Relaxed surfaces of PdAg7 (Fm-3m)

Miller indices refer to the conventional cell with roughly a = 8.2 Å. A slab's termination, or an adsorbate's site, needn't be the most stable one. Unless it was free, the lattice is the bulk crystal's, which may come from another functional.

A (111) slab (21 Ag and 3 Pd atoms), relaxed in r2SCAN with the first 8 atoms held:
24
Lattice="5.7628 0 0 -2.8814 4.9907 0 0 0 26.1632" pbc="T T F"
Ag 0 1.664 11.905
Ag 2.881 1.664 11.905
Ag -1.441 4.159 11.905
Ag 1.441 4.159 11.905
Ag 1.441 0.832 14.258
Ag 4.322 0.832 14.258
Pd 0 3.327 14.258
Ag 2.881 3.327 14.258
Ag 1.435 0.829 7.212
Ag 4.328 0.829 7.212
Ag 0 3.327 7.18
Ag 2.881 3.334 7.212
Pd 0 0 9.562
Ag 2.881 0 9.552
Ag -1.44 2.496 9.552
Ag 1.44 2.496 9.552
Ag 0 0 16.634
Ag -1.431 2.501 16.602
Ag 1.431 2.501 16.602
Ag 0 4.979 16.602
Pd 2.881 1.664 18.832
Ag 0 1.665 18.986
Ag -1.439 4.158 18.986
Ag 1.439 4.158 18.986

A (100) slab (21 Ag and 3 Pd atoms), relaxed in r2SCAN with the first 8 atoms held:
24
Lattice="5.7628 0 0 0 5.7628 0 0 0 24.5872" pbc="T T F"
Ag 0 0 11.275
Ag 2.881 0 11.275
Ag 0 2.881 11.275
Pd 2.881 2.881 11.275
Ag 1.441 1.441 13.312
Ag 4.322 1.441 13.312
Ag 1.441 4.322 13.312
Ag 4.322 4.322 13.312
Ag 2.881 0 7.181
Ag 0 2.881 7.181
Ag 2.881 2.881 7.187
Pd 0 0 7.348
Ag 1.45 1.45 9.228
Ag 4.312 1.45 9.228
Ag 1.45 4.312 9.228
Ag 4.312 4.312 9.228
Pd 0 0 15.359
Ag 2.881 0 15.356
Ag 0 2.881 15.356
Ag 2.881 2.881 15.37
Ag 1.43 1.43 17.36
Ag 4.333 1.43 17.36
Ag 1.43 4.333 17.36
Ag 4.333 4.333 17.36

A (331) slab (42 Ag and 6 Pd atoms), relaxed in r2SCAN with the first 16 atoms held:
48
Lattice="5.7628 0 0 2.8814 12.5596 0 0 0 24.6833" pbc="T T F"
Ag 1.441 2.975 10.939
Ag 4.322 2.975 10.939
Ag 2.881 9.254 10.939
Pd 5.763 9.254 10.939
Ag 2.881 5.288 11.874
Ag 5.763 5.288 11.874
Ag 4.322 11.568 11.874
Ag 7.203 11.568 11.874
Ag 2.881 1.322 12.809
Pd 5.763 1.322 12.809
Ag 4.322 7.602 12.809
Ag 7.203 7.602 12.809
Ag 1.441 3.636 13.744
Ag 4.322 3.636 13.744
Ag 2.881 9.916 13.744
Ag 5.763 9.916 13.744
Ag 2.881 0.026 7.3
Ag 1.457 6.222 7.307
Ag 4.305 6.222 7.307
Pd 5.763 0.069 7.439
Ag 1.453 2.355 8.11
Ag 4.31 2.355 8.11
Ag 5.763 8.548 8.133
Ag 2.881 8.564 8.096
Ag 5.763 4.581 9.047
Ag 4.326 10.841 9.019
Ag 7.199 10.841 9.019
Pd 2.881 4.594 9.105
Ag 2.881 0.647 10.001
Ag 5.763 0.664 10.049
Ag 4.325 6.932 10.019
Ag 7.201 6.932 10.019
Pd 2.881 5.972 14.66
Ag 5.763 5.971 14.662
Ag 4.31 12.259 14.657
Ag 7.216 12.259 14.657
Ag 2.881 2.021 15.678
Ag 5.763 2.017 15.655
Ag 4.325 8.321 15.664
Ag 7.2 8.321 15.664
Pd 5.763 10.638 16.432
Ag 1.445 4.306 16.545
Ag 4.317 4.306 16.545
Ag 2.881 10.574 16.576
Ag 1.448 0.289 17.402
Ag 4.315 0.289 17.402
Ag 2.881 6.597 17.361
Ag 5.763 6.602 17.393

A (211) slab (49 Ag and 7 Pd atoms), relaxed in r2SCAN with the first 20 atoms held:
56
Lattice="5.7628 0 0 0 14.1158 0 0 0 26.045" pbc="T T F"
Pd 0 0 11.359
Ag 2.881 0 11.359
Ag 0 7.058 11.359
Ag 2.881 7.058 11.359
Ag 1.441 4.705 12.191
Ag 4.322 4.705 12.191
Ag 1.441 11.763 12.191
Ag 4.322 11.763 12.191
Ag 0 2.353 13.022
Ag 2.881 2.353 13.022
Ag 0 9.411 13.022
Pd 2.881 9.411 13.022
Ag 1.441 0 13.854
Ag 4.322 0 13.854
Ag 1.441 7.058 13.854
Ag 4.322 7.058 13.854
Pd 0 4.705 14.686
Ag 2.881 4.705 14.686
Ag 0 11.763 14.686
Ag 2.881 11.763 14.686
Ag 1.449 4.666 7.321
Ag 4.314 4.666 7.321
Ag 0 2.336 8.027
Ag 2.881 2.345 8.067
Ag 2.881 9.432 8.102
Pd 0 9.379 8.25
Ag 1.452 7.072 8.796
Ag 4.311 7.072 8.796
Ag 1.433 0.021 8.885
Ag 4.33 0.021 8.885
Ag 0 11.788 9.631
Ag 2.881 11.79 9.626
Ag 0 4.749 9.714
Pd 2.881 4.748 9.716
Ag 1.44 2.366 10.539
Ag 4.323 2.366 10.539
Ag 1.457 9.43 10.56
Ag 4.305 9.43 10.56
Ag 1.437 2.339 15.515
Ag 4.326 2.339 15.515
Ag 1.452 9.41 15.492
Ag 4.311 9.41 15.492
Ag 0 7.004 16.326
Ag 2.881 7.023 16.341
Pd 2.881 14.081 16.299
Ag 0 14.099 16.424
Ag 1.442 11.78 17.191
Ag 4.321 11.78 17.191
Ag 1.446 4.684 17.252
Ag 4.317 4.684 17.252
Ag 2.881 2.258 17.925
Pd 0 9.42 17.86
Ag 0 2.351 17.957
Ag 2.881 9.469 17.997
Ag 1.433 7.151 18.735
Ag 4.33 7.151 18.735
